Relaxed crystal structures

B5C2 (P21/c), relaxed in r2SCAN:
{"group": "P2_1/a", "cell": {"a": 7.994, "b": 5.449, "c": 4.927, "beta": 116.72}, "sites": [["B", "4e", 0.0071, -0.0034, 0.6714], ["C", "4e", 0.1632, 0.1616, 0.9964], ["B", "4e", 0.1737, 0.8296, 0.9963], ["B", "4e", 0.2089, 0.0039, 0.3146], ["B", "4e", 0.9457, 0.264, 0.7927], ["B", "4e", 0.9464, 0.7335, 0.7914], ["C", "4e", 0.4187, 0.0028, 0.5791]]}

B5C2 (Cc), relaxed in r2SCAN:
{"group": "Ia", "cell": {"a": 9.5, "b": 7.74, "c": 5.473, "beta": 90.35}, "sites": [["C", "4a", 0.162, 0.9752, 0], ["B", "4a", 0.8255, 0.0284, -0.0047], ["B", "4a", 0.0936, 0.18, -0.0022], ["B", "4a", 0.904, 0.8214, -0.0054], ["B", "4a", 0.085, 0.0488, 0.2641], ["B", "4a", 0.0849, 0.0499, 0.7331], ["B", "4a", 0.9114, 0.9502, 0.26], ["B", "4a", 0.911, 0.953, 0.7324], ["B", "4a", 0.0649, 0.8373, 0.1596], ["B", "4a", 0.0642, 0.838, 0.8354], ["B", "4a", 0.9348, 0.1696, 0.8265], ["C", "4a", 0.9377, 0.1591, 0.156], ["C", "4a", 0.1637, 0.3694, -0.0015], ["C", "4a", 0.8343, 0.6281, -0.0045]]}

B22C7 (P1), relaxed in r2SCAN:
{"group": "P1", "cell": {"a": 5.527, "b": 5.528, "c": 8.363, "alpha": 109.49, "beta": 70.47, "gamma": 120.05}, "sites": [["B", "1a", 0.837, 0.163, 0.165], ["C", "1a", 0.155, 0.1595, 0.1579], ["B", "1a", 0.8295, 0.8382, 0.1699], ["B", "1a", 0.158, 0.839, 0.0486], ["B", "1a", 0.6354, 0.8404, 0.0445], ["B", "1a", 0.16, 0.3658, 0.0443], ["B", "1a", 0.8446, 0.1527, 0.9567], ["B", "1a", 0.3553, 0.1559, 0.9554], ["B", "1a", 0.8436, 0.6446, 0.9569], ["C", "1a", 0.1621, 0.8373, 0.8292], ["B", "1a", 0.8383, 0.8313, 0.8215], ["B", "1a", 0.1672, 0.1595, 0.8211], ["B", "1a", 0.6629, 0.3374, 0.3091], ["B", "1a", 0.3387, 0.3312, 0.3062], ["C", "1a", 0.6587, 0.6535, 0.3168], ["B", "1a", 0.3376, 0.659, 0.4299], ["B", "1a", 0.8675, 0.6592, 0.4293], ["B", "1a", 0.3402, 0.1331, 0.429], ["B", "1a", 0.6541, 0.3424, 0.5164], ["B", "1a", 0.145, 0.3424, 0.5184], ["B", "1a", 0.6551, 0.8532, 0.519], ["B", "1a", 0.3286, 0.6693, 0.6586], ["B", "1a", 0.6632, 0.6657, 0.6522], ["B", "1a", 0.3321, 0.3349, 0.6522], ["C", "1a", 0.293, 0.7073, 0.1195], ["C", "1a", 0.2089, 0.791, 0.3524], ["C", "1a", 0.8061, 0.1887, 0.5487], ["B", "1a", 0.7539, 0.248, 0.7322], ["C", "1a", 0.6941, 0.3038, 0.918]]}

B5C2 (P21/c), relaxed in r2SCAN:
{"group": "P2_1/c", "cell": {"a": 5.542, "b": 7.498, "c": 5.502, "beta": 120.3}, "sites": [["B", "4e", 0.3582, 0.948, 0.1811], ["B", "4e", 0.2207, 0.1784, 0.1132], ["B", "4e", 0.1805, 0.0402, 0.35], ["B", "4e", 0.1769, 0.0429, 0.8329], ["B", "4e", 0.1054, 0.8266, 0.2157], ["C", "4e", 0.1006, 0.8386, 0.8941], ["C", "4e", 0.3229, 0.3876, 0.1651]]}

B5C2 (Aea2), relaxed in r2SCAN:
{"group": "Aea2", "cell": {"a": 7.499, "b": 9.571, "c": 5.503}, "sites": [["B", "8b", 0.9479, 0.1791, 0.0004], ["B", "8b", 0.1785, 0.1105, 0], ["B", "8b", 0.041, 0.0889, 0.2559], ["B", "8b", 0.0424, 0.09, 0.7411], ["B", "8b", 0.8276, 0.052, 0.162], ["C", "8b", 0.8382, 0.051, 0.8419], ["C", "8b", 0.3875, 0.1614, -0.0021]]}
